Relaxed structures from a DFT study of these cases:
- Al (Fm-3m)
- pseudomorphic Al on Ta(110)

They can include metastable forms and reference structures, such as a clean host or a free molecule. Learned potentials proposed many of the starting structures, and made any amorphous part.

Whole layers (AlTa8), relaxed in r2SCAN+rVV10 with the first 2 atoms held:
9
Lattice="2.8529 0 0 1.9019 2.6897 0 0 0 38.3" pbc="T T F"
Ta 0 0 2
Ta 0.951 1.345 4.329
Ta 1.903 2.689 6.641
Ta 0.952 1.345 8.978
Ta 0 0 11.303
Ta 0.951 1.345 13.643
Ta 1.904 2.689 15.968
Ta 0.959 1.341 18.269
Al 2.184 2.492 20.501

Whole layers (AlTa8), relaxed in PBEsol with the first 2 atoms held:
9
Lattice="2.8418 0 0 1.8946 2.6793 0 0 0 38.1522" pbc="T T F"
Ta 0 0 1.992
Ta 0.947 1.34 4.313
Ta 1.895 2.679 6.614
Ta 0.948 1.339 8.939
Ta 1.895 2.679 11.253
Ta 0.948 1.339 13.583
Ta 1.896 2.678 15.895
Ta 0.954 1.335 18.183
Al 2.215 2.452 20.417

Whole layers (AlTa8), relaxed in rev-vdW-DF2 with the first 2 atoms held:
9
Lattice="2.8583 0 0 1.9055 2.6948 0 0 0 38.3732" pbc="T T F"
Ta 0 0 2.004
Ta 0.953 1.347 4.338
Ta 1.906 2.694 6.653
Ta 0.953 1.347 8.99
Ta 1.906 2.695 11.318
Ta 0.953 1.348 13.661
Ta 1.906 2.694 15.987
Ta 0.959 1.343 18.289
Al 2.262 2.442 20.543

Whole layers (AlTa8), relaxed in RPBE with the first 2 atoms held:
9
Lattice="2.8918 0 0 1.9279 2.7264 0 0 0 38.8232" pbc="T T F"
Ta 0 0 2.027
Ta 0.964 1.363 4.388
Ta 1.929 2.726 6.732
Ta 0.965 1.362 9.099
Ta 1.929 2.726 11.457
Ta 0.964 1.362 13.827
Ta 1.93 2.724 16.186
Ta 0.977 1.353 18.51
Al 2.304 2.459 20.777

Whole layers (Al2Ta8), relaxed in r2SCAN+rVV10 with the first 2 atoms held:
10
Lattice="2.8529 0 0 1.9019 2.6897 0 0 0 38.3" pbc="T T F"
Ta 0 0 2
Ta 0.951 1.345 4.329
Ta 2.852 0 6.641
Ta 3.803 1.345 8.978
Ta 1.902 2.689 11.303
Ta 0.953 1.343 13.645
Ta 1.905 2.686 15.967
Ta 3.792 1.352 18.278
Al 2.566 0.201 20.492
Al 1.104 1.235 22.716

Whole layers (Al2Ta8), relaxed in r2SCAN+rVV10 with the first 2 atoms held:
10
Lattice="2.8529 0 0 1.9019 2.6897 0 0 0 38.3" pbc="T T F"
Ta 0 0 2
Ta 0.951 1.345 4.329
Ta 1.903 2.689 6.641
Ta 0.953 1.344 8.978
Ta 1.903 2.688 11.303
Ta 3.803 1.345 13.645
Ta 2.851 0 15.967
Ta 0.964 1.334 18.278
Al 2.19 2.485 20.492
Al 3.651 1.452 22.716

Whole layers (Al2Ta8), relaxed in PBEsol with the first 2 atoms held:
10
Lattice="2.8418 0 0 1.8946 2.6793 0 0 0 38.1522" pbc="T T F"
Ta 0 0 1.992
Ta 0.947 1.34 4.313
Ta 2.841 0 6.614
Ta 3.788 1.34 8.94
Ta 2.841 0.001 11.255
Ta 0.947 1.339 13.585
Ta 1.895 2.679 15.894
Ta 3.777 1.348 18.194
Al 2.534 0.217 20.406
Al 1.098 1.233 22.645

Whole layers (Al2Ta8), relaxed in rev-vdW-DF2 with the first 2 atoms held:
10
Lattice="2.8583 0 0 1.9055 2.6948 0 0 0 38.3732" pbc="T T F"
Ta 0 0 2.004
Ta 0.953 1.347 4.338
Ta 2.858 0.001 6.653
Ta 3.81 1.347 8.991
Ta 2.858 0 11.32
Ta 0.952 1.347 13.664
Ta 1.906 2.694 15.987
Ta 3.799 1.356 18.299
Al 2.528 0.233 20.523
Al 1.11 1.236 22.783

Whole layers (Al2Ta8), relaxed in RPBE with the first 2 atoms held:
10
Lattice="2.8918 0 0 1.9279 2.7264 0 0 0 38.8232" pbc="T T F"
Ta 0 0 2.027
Ta 0.964 1.363 4.388
Ta 2.891 0 6.731
Ta 3.855 1.363 9.099
Ta 2.892 0.001 11.457
Ta 0.965 1.363 13.829
Ta 1.931 2.725 16.185
Ta 3.843 1.373 18.518
Al 2.554 0.24 20.762
Al 1.091 1.274 23.026

Whole layers (Al3Ta8), relaxed in r2SCAN+rVV10 with the first 2 atoms held:
11
Lattice="2.8529 0 0 1.9019 2.6897 0 0 0 38.3" pbc="T T F"
Ta 0 0 2
Ta 0.951 1.345 4.329
Ta 1.905 2.688 6.64
Ta 0.956 1.342 8.979
Ta 1.905 2.687 11.305
Ta 0.953 1.343 13.644
Ta 1.908 2.686 15.967
Ta 0.975 1.328 18.283
Al 2.122 2.534 20.471
Al 3.519 1.546 22.644
Al 1.959 0.63 24.895

Whole layers (Al3Ta8), relaxed in r2SCAN+rVV10 with the first 2 atoms held:
11
Lattice="2.8529 0 0 1.9019 2.6897 0 0 0 38.3" pbc="T T F"
Ta 0 0 2
Ta 0.951 1.345 4.329
Ta 2.852 0.001 6.641
Ta 3.801 1.348 8.979
Ta 2.851 0.002 11.305
Ta 3.804 1.346 13.644
Ta 2.85 0.004 15.967
Ta 3.779 1.364 18.283
Al 2.631 0.159 20.471
Al 1.233 1.147 22.643
Al 2.792 2.064 24.895

Whole layers (Al3Ta8), relaxed in PBEsol with the first 2 atoms held:
11
Lattice="2.8418 0 0 1.8946 2.6793 0 0 0 38.1522" pbc="T T F"
Ta 0 0 1.992
Ta 0.947 1.34 4.313
Ta 2.841 0.001 6.614
Ta 3.787 1.341 8.939
Ta 2.841 0.001 11.255
Ta 0.948 1.339 13.583
Ta 2.84 0.001 15.894
Ta 3.766 1.355 18.197
Al 2.59 0.178 20.385
Al 1.215 1.15 22.574
Al 2.765 2.064 24.841

Whole layers (Al3Ta8), relaxed in rev-vdW-DF2 with the first 2 atoms held:
11
Lattice="2.8583 0 0 1.9055 2.6948 0 0 0 38.3732" pbc="T T F"
Ta 0 0 2.004
Ta 0.953 1.347 4.338
Ta 2.858 0.001 6.653
Ta 3.81 1.349 8.991
Ta 2.858 0 11.32
Ta 0.955 1.345 13.662
Ta 2.858 0 15.987
Ta 3.788 1.363 18.304
Al 2.585 0.193 20.501
Al 1.222 1.157 22.7
Al 2.818 2.05 24.999

Whole layers (Al3Ta8), relaxed in RPBE with the first 2 atoms held:
11
Lattice="2.8918 0 0 1.9279 2.7264 0 0 0 38.8232" pbc="T T F"
Ta 0 0 2.027
Ta 0.964 1.363 4.388
Ta 2.891 0.001 6.731
Ta 3.854 1.365 9.1
Ta 2.892 0 11.458
Ta 0.966 1.362 13.828
Ta 2.891 0.001 16.184
Ta 3.833 1.38 18.524
Al 2.616 0.196 20.741
Al 1.226 1.179 22.949
Al 2.818 2.099 25.245

Whole layers (AlTa8, net moment 0.1 μB), relaxed in r2SCAN+rVV10 with the first 2 atoms held:
9
Lattice="2.8529 0 0 1.9019 2.6897 0 0 0 38.3" pbc="T T F"
Ta 0 0 2
Ta 0.951 1.345 4.329
Ta 2.852 0 6.643
Ta 0.952 1.344 8.977
Ta 1.903 2.689 11.313
Ta 0.953 1.343 13.637
Ta 1.903 2.688 15.94
Al 3.54 1.531 18.174
Ta 1.993 2.624 20.361

Whole layers (AlTa8), relaxed in PBEsol with the first 2 atoms held:
9
Lattice="2.8418 0 0 1.8946 2.6793 0 0 0 38.1522" pbc="T T F"
Ta 0 0 1.992
Ta 0.947 1.34 4.313
Ta 2.841 0 6.617
Ta 0.948 1.34 8.939
Ta 2.841 0.001 11.262
Ta 0.948 1.34 13.573
Ta 2.841 0.001 15.864
Al 3.488 1.554 18.096
Ta 1.984 2.619 20.275

Whole layers (AlTa8), relaxed in rev-vdW-DF2 with the first 2 atoms held:
9
Lattice="2.8583 0 0 1.9055 2.6948 0 0 0 38.3732" pbc="T T F"
Ta 0 0 2.004
Ta 0.953 1.347 4.338
Ta 0 0 6.655
Ta 0.954 1.346 8.991
Ta 1.906 2.694 11.328
Ta 0.954 1.346 13.653
Ta 1.908 2.693 15.957
Al 3.491 1.573 18.201
Ta 1.988 2.636 20.392

Whole layers (AlTa8), relaxed in RPBE with the first 2 atoms held:
9
Lattice="2.8918 0 0 1.9279 2.7264 0 0 0 38.8232" pbc="T T F"
Ta 0 0 2.027
Ta 0.964 1.363 4.388
Ta 2.891 0.001 6.733
Ta 0.964 1.363 9.097
Ta 2.891 0.001 11.463
Ta 0.965 1.362 13.821
Ta 2.89 0.001 16.148
Al 3.531 1.593 18.413
Ta 2.013 2.667 20.622
